Relaxed point defects in La2Ti2SiO9 (P21/c)

Each is one defect in a periodic cell, named by the atoms that it adds and removes. Nearby atoms may have rearranged, and its site needn't be the most stable one. Unless it was free, the lattice is the bulk crystal's, which may come from another functional.

One interstitial Si atom (La16O72Si9Ti16, charge +4), loosely relaxed in r2SCAN:
113
Lattice="0.9478 0 -9.8831 0 -11.5822 0 -12.8006 0 -0.0777" pbc="T T T"
O -8.622 -10.922 -9.872
O -3.425 -9.727 -9.906
La -6.533 -4.179 -9.886
O -0.763 -9.874 -9.761
O -8.599 -8.2 -9.832
O -7.383 -1.782 -9.778
La -0.015 -7.383 -9.562
O -8.76 -4.8 -9.474
Si -2.137 -10.651 -9.405
O -0.041 -2.466 -9.303
O -6.299 -9.05 -9.181
Ti -3.695 -1.945 -9.088
Ti -10.006 -9.675 -8.985
O -0.061 -5.121 -9.03
O -6.416 -6.38 -8.87
Ti -1.159 -3.848 -8.454
O -4.758 -0.644 -8.471
O -11.096 -10.915 -8.365
Ti -7.446 -7.699 -8.305
O -4.847 -3.354 -8.283
O -11.093 -8.25 -8.072
O -2.338 -10.644 -7.795
La -4.628 -9.979 -7.773
Si -8.897 -4.821 -7.847
La -11.145 -1.613 -7.794
O -3.783 -7.605 -7.613
O -2.551 -5.181 -7.522
O -10.307 -4.058 -7.545
O -2.568 -2.458 -7.523
O -8.836 -9.245 -7.388
O -8.85 -6.443 -7.371
La -6.738 -1.647 -7.435
O -1.076 -7.547 -7.334
O -7.614 -3.991 -7.255
La -0.17 -9.976 -7.057
Si -2.484 -6.784 -7.032
O -8.946 -0.956 -7.02
O -0.261 -3.334 -6.847
Ti -3.957 -3.893 -6.699
O -6.584 -8.33 -6.647
Ti -10.259 -7.681 -6.51
O -0.258 -0.682 -6.529
O -6.43 -11.062 -6.289
O -4.999 -5.171 -5.987
Ti -1.349 -1.971 -5.993
Ti -7.881 -9.518 -5.858
O -11.349 -6.456 -5.888
O -5.073 -2.479 -5.814
O -11.278 -9.087 -5.576
O -2.646 -6.825 -5.404
Si -9.113 -0.973 -5.394
La -11.413 -4.173 -5.327
O -4.156 -10.118 -5.235
La -4.903 -7.332 -5.078
O -10.526 -1.731 -5.099
O -2.856 -3.39 -5.032
O -2.737 -0.73 -5.013
O -9.064 -10.937 -4.914
Si -5.646 -10.832 -4.899
O -1.422 -9.839 -4.906
O -8.885 -8.259 -4.896
La -6.967 -4.215 -4.889
O -7.821 -1.779 -4.794
La -0.465 -7.387 -4.613
Si -2.708 -10.739 -4.55
O -9.234 -4.798 -4.54
O -0.514 -2.518 -4.373
Ti -4.082 -2.121 -4.253
O -6.476 -9.592 -4.242
O -0.519 -5.144 -4.062
Ti -10.468 -9.661 -3.964
O -6.875 -6.508 -3.998
O -5.325 -0.418 -3.838
Ti -1.616 -3.886 -3.455
O -11.597 -10.898 -3.42
O -5.337 -3.205 -3.313
Ti -8.024 -7.574 -3.169
O -11.569 -8.252 -3.124
O -2.927 -10.6 -2.952
Si -9.378 -4.735 -2.922
La -11.657 -1.609 -2.869
O -4.25 -7.605 -2.698
O -3.021 -5.149 -2.602
O -10.793 -4.016 -2.603
O -3.044 -2.408 -2.594
O -9.278 -9.113 -2.437
O -1.567 -7.543 -2.399
O -9.295 -6.352 -2.392
O -8.081 -3.922 -2.359
La -7.224 -1.518 -2.422
La -5.016 -9.905 -2.179
La -0.702 -9.975 -2.145
Si -2.969 -6.749 -2.116
O -9.472 -0.956 -2.096
O -0.748 -3.319 -1.883
O -6.997 -8.219 -1.753
Ti -4.422 -3.774 -1.668
O -0.779 -0.66 -1.641
Ti -10.749 -7.726 -1.491
O -7.065 -10.908 -1.429
O -5.499 -5.091 -1.093
Ti -1.864 -1.933 -1.027
Ti -8.182 -9.625 -0.873
O -11.83 -6.451 -0.932
O -5.542 -2.401 -0.847
O -11.842 -9.106 -0.669
O -3.122 -6.763 -0.487
Si -9.625 -0.956 -0.469
La -11.886 -4.171 -0.363
O -11.028 -1.719 -0.153
La -5.368 -7.176 -0.073
O -3.28 -3.353 -0.128
O -3.232 -0.616 -0.102

One interstitial Si atom (La16O72Si9Ti16, charge +3, atomic moments summing to 0.9 μB), loosely relaxed in r2SCAN:
113
Lattice="0.9478 0 -9.8831 0 -11.5822 0 -12.8006 0 -0.0777" pbc="T T T"
O -8.619 -10.918 -9.871
O -3.425 -9.728 -9.906
O -8.594 -8.188 -9.853
La -6.533 -4.202 -9.876
O -0.765 -9.88 -9.755
O -7.387 -1.782 -9.784
La -0.003 -7.38 -9.563
O -8.767 -4.778 -9.476
Si -2.143 -10.654 -9.402
O -0.044 -2.461 -9.301
O -6.291 -9.039 -9.202
Ti -3.695 -1.95 -9.096
O -0.068 -5.117 -9.029
Ti -9.983 -9.639 -8.928
O -6.424 -6.377 -8.879
Ti -1.164 -3.848 -8.453
O -4.756 -0.646 -8.501
O -11.069 -10.913 -8.334
Ti -7.453 -7.716 -8.279
O -4.843 -3.356 -8.286
O -11.137 -8.248 -8.057
O -2.343 -10.646 -7.792
La -4.641 -9.977 -7.782
Si -8.901 -4.811 -7.847
La -11.138 -1.601 -7.788
O -3.784 -7.604 -7.632
O -2.549 -5.181 -7.522
O -10.31 -4.042 -7.546
O -2.567 -2.455 -7.524
O -8.85 -9.13 -7.433
O -8.855 -6.416 -7.363
La -6.735 -1.646 -7.444
O -1.08 -7.544 -7.336
O -7.618 -3.981 -7.255
La -0.153 -9.974 -7.071
Si -2.491 -6.787 -7.036
O -8.943 -0.956 -7.002
O -0.264 -3.341 -6.849
O -6.548 -8.327 -6.671
Ti -3.956 -3.896 -6.699
Ti -10.233 -7.703 -6.495
O -0.257 -0.687 -6.531
O -6.351 -11.122 -6.299
O -4.998 -5.172 -5.992
Ti -1.347 -1.975 -5.994
O -11.334 -6.461 -5.871
Ti -7.851 -9.559 -5.8
O -5.063 -2.483 -5.818
O -11.302 -9.109 -5.584
O -2.657 -6.84 -5.41
Si -9.118 -0.977 -5.376
La -11.419 -4.186 -5.334
O -4.1 -10.134 -5.249
La -4.922 -7.338 -5.088
O -10.531 -1.745 -5.096
O -2.846 -3.398 -5.037
O -2.707 -0.736 -5
O -9.083 -10.959 -4.869
Si -5.587 -10.856 -4.915
O -1.385 -9.845 -4.905
La -6.964 -4.216 -4.89
O -8.992 -8.22 -4.845
O -7.822 -1.786 -4.781
La -0.45 -7.399 -4.626
Si -2.667 -10.744 -4.54
O -9.234 -4.773 -4.535
O -0.513 -2.526 -4.374
Ti -4.076 -2.123 -4.252
O -6.42 -9.634 -4.236
O -0.524 -5.153 -4.062
Ti -10.475 -9.647 -3.973
O -6.894 -6.505 -4.022
O -5.281 -0.442 -3.844
Ti -1.615 -3.892 -3.458
O -11.6 -10.901 -3.41
O -5.328 -3.214 -3.319
Ti -8.09 -7.548 -3.208
O -11.592 -8.254 -3.12
O -2.903 -10.592 -2.947
Si -9.386 -4.717 -2.917
La -11.662 -1.597 -2.875
O -4.258 -7.608 -2.7
O -3.021 -5.152 -2.599
O -10.8 -3.995 -2.601
O -3.042 -2.411 -2.596
O -9.311 -9.107 -2.424
O -1.573 -7.546 -2.405
O -9.321 -6.324 -2.386
O -8.085 -3.91 -2.351
La -7.223 -1.507 -2.421
La -5.027 -9.92 -2.189
La -0.671 -9.964 -2.136
Si -2.975 -6.756 -2.116
O -9.475 -0.964 -2.096
O -0.754 -3.324 -1.882
O -7.017 -8.231 -1.799
Ti -4.418 -3.782 -1.673
O -0.783 -0.662 -1.638
Ti -10.767 -7.737 -1.473
O -7.075 -10.909 -1.438
O -5.501 -5.092 -1.102
Ti -1.863 -1.935 -1.026
Ti -8.188 -9.605 -0.891
O -11.839 -6.437 -0.926
O -5.539 -2.408 -0.855
O -11.852 -9.085 -0.649
O -3.137 -6.774 -0.488
Si -9.627 -0.943 -0.468
La -11.894 -4.173 -0.361
La -5.411 -7.178 -0.089
O -3.28 -3.36 -0.131
O -11.029 -1.712 -0.149
O -3.231 -0.619 -0.104

O in place of one La atom (La15O73Si8Ti16, charge +1, atomic moments summing to 1.7 μB), loosely relaxed in r2SCAN:
112
Lattice="0.9478 0 -9.8831 0 -11.5822 0 -12.8006 0 -0.0777" pbc="T T T"
O -0.871 -9.79 -9.859
O -8.634 -8.249 -9.872
O -8.635 -10.97 -9.845
La -6.484 -4.215 -9.817
O -7.353 -1.806 -9.663
Si -2.305 -10.537 -9.574
La 0.088 -7.417 -9.591
O -8.736 -4.758 -9.438
O 0.008 -2.463 -9.3
O -6.327 -9.117 -9.18
Ti -3.701 -1.815 -9.159
Ti -10.004 -9.677 -8.972
O -6.443 -6.426 -8.957
O -0.037 -5.127 -9.024
Ti -1.082 -3.811 -8.472
O -11.128 -10.943 -8.384
O -4.728 -0.585 -8.431
Ti -7.469 -7.752 -8.31
O -4.794 -3.309 -8.242
O -11.196 -8.306 -8.076
O -2.45 -10.466 -7.949
O -3.769 -7.537 -7.88
Si -8.878 -4.838 -7.809
La -11.122 -1.613 -7.768
O -2.54 -5.094 -7.551
O -10.281 -4.053 -7.5
O -2.555 -2.363 -7.49
La -4.724 -9.858 -7.407
O -8.917 -9.177 -7.415
O -8.906 -6.453 -7.39
La -6.692 -1.577 -7.305
La -0.252 -9.997 -7.15
O -1.153 -7.447 -7.175
Si -2.576 -6.707 -7.248
O -7.566 -4.073 -7.187
O -8.973 -1.057 -6.987
Ti -3.738 -3.625 -6.756
O -0.261 -3.311 -6.828
O -6.646 -8.302 -6.719
O -6.668 -10.968 -6.467
Ti -10.258 -7.761 -6.488
O -0.246 -0.662 -6.511
Ti -7.72 -9.633 -5.874
O -11.358 -6.483 -5.861
O -4.74 -5.427 -5.879
Ti -1.312 -1.926 -5.877
O -5.039 -2.639 -5.762
O -11.415 -9.128 -5.615
O -2.926 -6.746 -5.505
Si -9.128 -1.017 -5.358
La -11.391 -4.215 -5.306
O -4.022 -9.966 -5.176
O -4.223 -6.376 -5.113
O -2.73 -3.41 -5.057
O -10.532 -1.797 -5.052
O -2.685 -0.715 -5.013
O -9.16 -10.993 -4.912
O -1.321 -9.857 -4.91
O -9.145 -8.236 -4.946
La -6.952 -4.353 -4.814
O -7.831 -1.831 -4.772
Si -2.701 -10.675 -4.582
La -0.404 -7.456 -4.619
O -9.225 -4.798 -4.513
O -0.441 -2.505 -4.321
O -6.962 -9.23 -4.212
O -0.584 -5.173 -4.128
Ti -4.156 -2.002 -4.118
Ti -10.47 -9.685 -4.021
O -6.931 -6.447 -3.912
O -5.185 -0.675 -3.582
Ti -1.61 -3.872 -3.468
O -11.59 -10.943 -3.414
Ti -7.947 -7.776 -3.408
O -5.29 -3.357 -3.274
O -11.627 -8.287 -3.148
O -2.849 -10.598 -2.957
Si -9.376 -4.844 -2.882
La -5.163 -9.903 -2.839
La -11.591 -1.606 -2.804
O -10.785 -4.065 -2.591
O -3.001 -2.43 -2.583
O -4.237 -7.581 -2.503
O -2.975 -5.141 -2.544
O -9.367 -9.191 -2.445
O -1.54 -7.503 -2.409
O -9.383 -6.449 -2.435
La -7.167 -1.543 -2.432
O -8.084 -4.02 -2.3
La -0.694 -9.991 -2.186
Si -2.925 -6.727 -2.052
O -9.432 -1.045 -2.03
O -0.732 -3.335 -1.867
O -7.063 -8.294 -1.778
O -7.101 -10.943 -1.572
Ti -4.399 -3.827 -1.642
O -0.745 -0.674 -1.597
Ti -10.692 -7.752 -1.542
O -5.433 -5.112 -1.006
Ti -1.854 -1.933 -1.03
Ti -8.152 -9.662 -0.914
O -11.802 -6.469 -0.927
O -5.525 -2.407 -0.83
O -11.868 -9.114 -0.675
O -4.497 -9.758 -0.388
O -3.062 -6.757 -0.42
La -11.826 -4.2 -0.358
Si -9.58 -0.999 -0.401
La -5.473 -7.389 -0.257
O -3.241 -3.32 -0.093
O -10.993 -1.772 -0.111
O -3.234 -0.598 -0.098

O in place of one La atom (La15O73Si8Ti16, charge +3), loosely relaxed in r2SCAN:
112
Lattice="0.9478 0 -9.8831 0 -11.5822 0 -12.8006 0 -0.0777" pbc="T T T"
O -0.89 -9.791 -9.864
O -8.634 -8.24 -9.86
O -8.625 -10.964 -9.842
La -6.483 -4.204 -9.826
O -7.354 -1.804 -9.666
Si -2.309 -10.562 -9.581
La 0.068 -7.405 -9.574
O -8.738 -4.777 -9.443
O 0.004 -2.474 -9.307
O -6.337 -9.095 -9.168
Ti -3.704 -1.828 -9.157
Ti -10.011 -9.676 -8.956
O -6.445 -6.416 -8.953
O -0.038 -5.133 -9.011
Ti -1.089 -3.817 -8.472
O -11.134 -10.945 -8.386
O -4.728 -0.584 -8.434
Ti -7.485 -7.725 -8.317
O -4.8 -3.306 -8.244
O -11.182 -8.31 -8.071
O -2.452 -10.488 -7.952
O -3.788 -7.541 -7.881
Si -8.876 -4.835 -7.813
La -11.136 -1.618 -7.775
O -2.546 -5.106 -7.515
O -10.274 -4.045 -7.506
O -2.555 -2.374 -7.501
La -4.721 -9.873 -7.43
O -8.913 -9.187 -7.4
O -8.896 -6.453 -7.39
La -6.687 -1.582 -7.304
O -1.178 -7.478 -7.17
Si -2.592 -6.719 -7.234
O -7.56 -4.071 -7.198
La -0.248 -10.004 -7.139
O -8.972 -1.027 -6.987
Ti -3.752 -3.627 -6.754
O -0.26 -3.308 -6.835
O -6.661 -8.323 -6.72
Ti -10.258 -7.76 -6.475
O -0.249 -0.663 -6.518
O -6.657 -10.969 -6.441
Ti -7.74 -9.654 -5.868
O -11.358 -6.487 -5.866
O -4.688 -5.433 -5.861
Ti -1.311 -1.936 -5.891
O -5.046 -2.634 -5.765
O -11.401 -9.13 -5.606
O -2.939 -6.812 -5.49
Si -9.124 -1.015 -5.357
La -11.405 -4.219 -5.32
O -4.001 -9.948 -5.188
O -2.736 -3.4 -5.065
O -10.523 -1.797 -5.051
O -4.044 -6.148 -4.954
O -2.693 -0.715 -5.029
O -9.13 -10.991 -4.897
O -1.309 -9.869 -4.909
O -9.139 -8.238 -4.93
La -6.935 -4.353 -4.826
O -7.823 -1.834 -4.787
Si -2.686 -10.685 -4.597
La -0.409 -7.456 -4.621
O -9.22 -4.813 -4.523
O -0.444 -2.512 -4.328
O -6.922 -9.161 -4.236
O -0.606 -5.182 -4.154
Ti -4.153 -2.001 -4.125
Ti -10.475 -9.676 -4.003
O -6.939 -6.427 -3.868
O -5.178 -0.661 -3.586
Ti -1.614 -3.872 -3.485
O -11.585 -10.939 -3.403
Ti -7.97 -7.744 -3.382
O -5.298 -3.35 -3.281
O -11.617 -8.286 -3.143
O -2.851 -10.604 -2.971
Si -9.384 -4.837 -2.893
La -5.145 -9.879 -2.841
La -11.604 -1.607 -2.817
O -2.985 -5.165 -2.567
O -10.795 -4.062 -2.613
O -3.01 -2.443 -2.588
O -4.239 -7.607 -2.531
O -9.359 -9.188 -2.432
O -1.547 -7.531 -2.417
O -9.385 -6.443 -2.431
La -7.147 -1.548 -2.443
O -8.096 -4.007 -2.311
La -0.687 -10 -2.167
Si -2.937 -6.756 -2.067
O -9.422 -1.023 -2.03
O -0.739 -3.347 -1.877
O -7.069 -8.306 -1.774
O -7.103 -10.938 -1.571
Ti -4.403 -3.83 -1.647
O -0.755 -0.684 -1.607
Ti -10.704 -7.742 -1.533
O -5.45 -5.117 -1.024
Ti -1.855 -1.954 -1.037
Ti -8.17 -9.671 -0.903
O -11.819 -6.471 -0.929
O -5.531 -2.42 -0.832
O -11.861 -9.112 -0.668
O -4.514 -9.782 -0.379
O -3.065 -6.743 -0.433
La -11.845 -4.202 -0.366
Si -9.58 -0.994 -0.399
La -5.457 -7.38 -0.27
O -3.248 -3.334 -0.098
O -10.991 -1.772 -0.125
O -3.239 -0.611 -0.105

O in place of one La atom (La15O73Si8Ti16, charge -1), loosely relaxed in r2SCAN:
112
Lattice="0.9478 0 -9.8831 0 -11.5822 0 -12.8006 0 -0.0777" pbc="T T T"
O -0.824 -9.831 -9.863
La -6.47 -4.218 -9.875
O -10.105 -1.765 -9.93
O -8.634 -10.977 -9.844
O -8.577 -8.245 -9.838
O -7.396 -1.825 -9.767
La 0.01 -7.395 -9.583
O -8.666 -4.871 -9.558
Si -2.23 -10.591 -9.532
O -0.057 -2.448 -9.277
O -6.297 -9.127 -9.137
O -0.117 -5.123 -9.057
Ti -3.724 -1.934 -9.113
Ti -9.991 -9.733 -8.941
O -6.358 -6.428 -8.909
O -4.761 -0.602 -8.491
Ti -1.178 -3.827 -8.41
O -11.062 -10.95 -8.258
Ti -7.397 -7.739 -8.309
O -4.903 -3.299 -8.252
O -11.084 -8.24 -8.052
O -2.36 -10.539 -7.904
Si -8.917 -4.814 -7.941
O -10.341 -4.061 -7.838
O -3.733 -7.599 -7.644
O -2.637 -2.413 -7.551
La -11.182 -1.806 -7.566
La -4.632 -10.009 -7.533
O -2.571 -5.146 -7.527
O -8.865 -6.416 -7.402
La -6.729 -1.56 -7.411
O -8.828 -9.134 -7.343
O -1.031 -7.47 -7.329
O -7.678 -3.982 -7.264
La -0.192 -9.987 -7.057
Si -2.472 -6.742 -7.042
O -8.951 -0.979 -7.01
O -0.374 -3.307 -6.812
O -6.532 -8.242 -6.671
Ti -3.978 -3.81 -6.633
Ti -10.07 -7.801 -6.541
O -0.318 -0.657 -6.545
O -6.599 -10.944 -6.429
O -5.017 -5.142 -5.992
Ti -1.428 -1.946 -5.972
Ti -7.618 -9.636 -5.769
O -5.151 -2.464 -5.772
O -11.344 -8.929 -5.592
O -10.964 -6.324 -5.531
O -2.615 -6.779 -5.416
O -10.531 -4.98 -5.374
Si -9.104 -0.913 -5.388
O -4.007 -9.724 -5.174
La -4.882 -7.338 -5.066
O -2.87 -3.342 -5.078
O -10.545 -1.577 -5.098
O -2.866 -0.59 -5.101
O -9.03 -10.89 -4.913
O -1.31 -9.842 -4.887
O -8.997 -8.238 -4.903
La -6.937 -4.182 -4.925
O -7.868 -1.795 -4.772
Si -2.738 -10.587 -4.598
La -0.386 -7.182 -4.602
O -9.316 -4.94 -4.56
O -0.703 -2.307 -4.308
O -6.722 -9.099 -4.179
Ti -4.213 -1.922 -4.15
Ti -10.462 -9.608 -3.986
O -6.907 -6.406 -3.997
O -0.572 -5.04 -4.026
O -11.529 -10.921 -3.485
Ti -1.662 -3.801 -3.512
O -5.273 -0.616 -3.517
Ti -7.893 -7.738 -3.341
O -5.357 -3.31 -3.306
O -11.608 -8.279 -3.096
O -2.868 -10.571 -2.967
La -11.647 -1.771 -3.035
Si -9.461 -4.872 -2.848
O -4.254 -7.58 -2.705
La -5.117 -10.016 -2.58
O -3.046 -5.136 -2.579
O -3.09 -2.389 -2.584
O -1.55 -7.496 -2.45
O -10.774 -4.065 -2.47
O -8.094 -4.068 -2.484
O -9.299 -9.173 -2.436
O -9.359 -6.47 -2.427
La -7.241 -1.565 -2.419
La -0.662 -10.008 -2.228
Si -2.967 -6.744 -2.127
O -9.528 -1.049 -2.06
O -0.775 -3.305 -1.876
O -7.022 -8.257 -1.716
Ti -4.424 -3.814 -1.685
O -0.728 -0.681 -1.652
O -7.119 -10.953 -1.502
Ti -10.709 -7.759 -1.486
O -5.456 -5.152 -1.045
Ti -1.843 -1.926 -1.023
Ti -8.156 -9.645 -0.876
O -11.802 -6.493 -0.903
O -5.599 -2.461 -0.84
O -11.825 -9.166 -0.637
O -3.096 -6.807 -0.497
Si -9.672 -1.02 -0.434
La -11.908 -4.152 -0.345
O -4.473 -9.762 -0.224
La -5.347 -7.357 -0.131
O -3.305 -3.33 -0.127
O -3.249 -0.607 -0.124

O in place of one La atom (La15O73Si8Ti16, charge -3), loosely relaxed in r2SCAN:
112
Lattice="0.9478 0 -9.8831 0 -11.5822 0 -12.8006 0 -0.0777" pbc="T T T"
O -8.629 -10.993 -9.868
O -0.828 -9.853 -9.888
O -8.587 -8.265 -9.855
O -10.08 -1.803 -9.875
La -6.482 -4.23 -9.832
O -7.376 -1.819 -9.744
Si -2.24 -10.599 -9.552
La 0.025 -7.428 -9.586
O -8.694 -4.866 -9.556
O -0.061 -2.467 -9.265
O -6.304 -9.143 -9.149
O -0.149 -5.149 -9.065
Ti -3.711 -1.944 -9.108
O -6.39 -6.453 -8.953
Ti -10.005 -9.739 -8.911
O -4.742 -0.604 -8.488
Ti -1.2 -3.856 -8.412
O -11.061 -11.011 -8.285
Ti -7.45 -7.749 -8.316
O -4.9 -3.292 -8.245
O -11.129 -8.34 -8.095
O -2.373 -10.532 -7.925
Si -8.92 -4.833 -7.934
O -10.344 -4.097 -7.79
O -3.784 -7.599 -7.656
La -4.653 -10 -7.551
O -2.597 -5.166 -7.537
O -2.642 -2.428 -7.547
La -11.165 -1.843 -7.528
O -8.786 -9.184 -7.406
O -1.092 -7.529 -7.379
O -8.838 -6.436 -7.429
La -6.698 -1.544 -7.385
O -7.65 -3.991 -7.319
La -0.166 -10.025 -7.078
Si -2.501 -6.767 -7.064
O -8.925 -0.952 -7.039
O -0.4 -3.343 -6.813
O -6.522 -8.199 -6.693
Ti -4.02 -3.83 -6.613
O -0.341 -0.696 -6.565
O -6.608 -10.897 -6.459
Ti -10.226 -7.684 -6.497
O -11.317 -6.461 -6.016
O -5.078 -5.135 -6.002
Ti -1.445 -1.977 -5.976
Ti -7.65 -9.57 -5.846
O -5.146 -2.455 -5.764
O -11.345 -9.103 -5.594
O -2.629 -6.796 -5.436
Si -9.07 -0.807 -5.42
O -4.017 -9.736 -5.179
La -4.921 -7.3 -5.06
O -2.883 -3.377 -5.071
O -10.563 -1.345 -5.148
O -2.87 -0.607 -5.096
O -9.002 -10.799 -4.937
O -1.315 -9.872 -4.902
O -9.04 -8.15 -4.908
La -7.153 -4.166 -4.902
O -9.469 -3.679 -4.807
O -7.8 -1.612 -4.787
La -0.339 -7.203 -4.677
Si -2.746 -10.6 -4.602
O -9.363 -5.118 -4.43
O -0.708 -2.333 -4.31
O -6.74 -9.06 -4.215
Ti -4.222 -1.951 -4.14
Ti -10.465 -9.642 -4.009
O -0.58 -5.077 -3.987
O -6.894 -6.392 -3.947
Ti -1.669 -3.834 -3.5
O -5.255 -0.633 -3.497
O -11.499 -10.948 -3.414
Ti -7.916 -7.735 -3.354
O -5.375 -3.324 -3.302
O -11.6 -8.272 -3.127
La -11.571 -1.86 -3.11
O -2.877 -10.569 -2.971
Si -9.434 -4.89 -2.773
O -4.253 -7.595 -2.714
La -5.158 -10.024 -2.623
O -3.053 -5.163 -2.576
O -3.091 -2.409 -2.577
O -9.296 -9.176 -2.44
O -1.547 -7.523 -2.44
O -10.764 -4.106 -2.359
La -7.235 -1.577 -2.411
O -9.321 -6.494 -2.341
O -8.096 -4.051 -2.34
La -0.637 -10.036 -2.247
Si -2.96 -6.773 -2.124
O -9.527 -1.102 -2.041
O -0.779 -3.344 -1.867
O -7.012 -8.291 -1.729
Ti -4.433 -3.822 -1.687
O -0.705 -0.719 -1.669
O -7.132 -10.968 -1.526
Ti -10.719 -7.785 -1.497
O -5.456 -5.154 -1.034
Ti -1.819 -1.945 -1.024
Ti -8.172 -9.655 -0.88
O -11.802 -6.511 -0.887
O -5.588 -2.462 -0.834
O -11.823 -9.193 -0.667
O -3.112 -6.842 -0.497
Si -9.668 -1.038 -0.412
O -4.477 -9.775 -0.26
La -11.925 -4.172 -0.307
La -5.384 -7.361 -0.158
O -3.308 -3.344 -0.125
O -3.241 -0.62 -0.126

O in place of one La atom (La15O73Si8Ti16, charge -5), loosely relaxed in r2SCAN:
112
Lattice="0.9478 0 -9.8831 0 -11.5822 0 -12.8006 0 -0.0777" pbc="T T T"
O -8.624 -11.008 -9.88
O -8.57 -8.298 -9.851
La -6.517 -4.237 -9.875
O -0.818 -9.867 -9.846
O -10.063 -1.816 -9.826
O -7.378 -1.829 -9.726
La 0.075 -7.426 -9.559
O -8.699 -4.897 -9.556
Si -2.224 -10.621 -9.514
O -0.06 -2.48 -9.268
O -6.272 -9.15 -9.163
O -0.122 -5.148 -9.104
Ti -3.75 -1.975 -9.116
O -6.388 -6.466 -8.951
Ti -9.987 -9.736 -8.915
O -4.762 -0.639 -8.484
Ti -1.18 -3.872 -8.438
O -11.061 -11.024 -8.343
Ti -7.422 -7.8 -8.311
O -4.916 -3.34 -8.264
O -11.105 -8.351 -8.053
O -2.35 -10.557 -7.89
Si -8.944 -4.877 -7.935
O -10.377 -4.153 -7.814
O -3.754 -7.62 -7.667
La -4.633 -10.011 -7.561
O -2.659 -2.466 -7.561
O -2.582 -5.195 -7.543
La -11.127 -1.886 -7.474
O -8.764 -9.24 -7.376
O -1.06 -7.538 -7.369
O -8.834 -6.473 -7.43
O -7.705 -3.997 -7.31
La -6.775 -1.556 -7.337
Si -2.478 -6.792 -7.057
La -0.091 -10.082 -7.031
O -8.967 -0.912 -6.977
O -0.41 -3.394 -6.814
O -6.486 -8.237 -6.697
Ti -4.025 -3.862 -6.634
O -0.373 -0.763 -6.625
O -6.529 -10.933 -6.483
Ti -10.21 -7.699 -6.445
O -11.274 -6.445 -5.975
O -5.072 -5.173 -6.018
Ti -1.466 -2.03 -6.004
Ti -7.618 -9.662 -5.799
O -5.128 -2.472 -5.791
O -11.386 -9.043 -5.552
O -2.615 -6.826 -5.433
Si -9.237 -0.898 -5.344
O -10.748 -11.557 -5.222
O -3.979 -9.752 -5.191
La -4.912 -7.346 -5.061
O -2.89 -3.411 -5.084
O -10.254 -2.245 -5.129
O -2.871 -0.64 -5.09
O -1.282 -9.942 -4.871
O -9.019 -8.257 -4.914
La -7.136 -4.224 -4.921
O -7.823 -1.741 -4.812
O -8.627 -10.92 -4.694
La -0.299 -7.235 -4.667
Si -2.735 -10.634 -4.59
O -9.187 -4.959 -4.518
O -0.731 -2.345 -4.328
O -6.672 -9.04 -4.217
Ti -4.224 -1.977 -4.158
Ti -10.435 -9.96 -4.139
O -0.597 -5.092 -4.005
O -6.846 -6.425 -3.928
Ti -1.665 -3.846 -3.499
O -5.248 -0.647 -3.522
Ti -7.931 -7.739 -3.362
O -5.363 -3.354 -3.32
La -11.548 -1.725 -3.293
O -11.617 -8.277 -3.12
O -11.476 -10.891 -2.975
O -2.897 -10.59 -2.965
Si -9.414 -4.859 -2.938
O -4.241 -7.617 -2.69
La -5.163 -10.035 -2.613
O -3.056 -5.178 -2.566
O -3.1 -2.431 -2.584
O -9.277 -9.198 -2.451
O -10.738 -4.061 -2.468
La -7.263 -1.579 -2.484
O -1.54 -7.519 -2.429
O -9.326 -6.472 -2.402
O -8.093 -4.017 -2.355
La -0.654 -9.995 -2.184
Si -2.954 -6.785 -2.103
O -9.533 -1.148 -2.039
O -0.789 -3.353 -1.88
O -7.008 -8.287 -1.737
Ti -4.444 -3.841 -1.699
O -0.784 -0.716 -1.676
Ti -10.726 -7.793 -1.583
O -7.126 -10.979 -1.533
O -5.465 -5.173 -1.038
Ti -1.838 -1.96 -1.024
Ti -8.194 -9.657 -0.918
O -11.794 -6.496 -0.922
O -5.598 -2.473 -0.858
O -11.839 -9.141 -0.624
O -3.098 -6.854 -0.477
La -11.875 -4.151 -0.396
Si -9.667 -1.055 -0.413
O -4.461 -9.797 -0.231
La -5.387 -7.376 -0.15
O -3.319 -3.373 -0.13
O -3.252 -0.64 -0.101
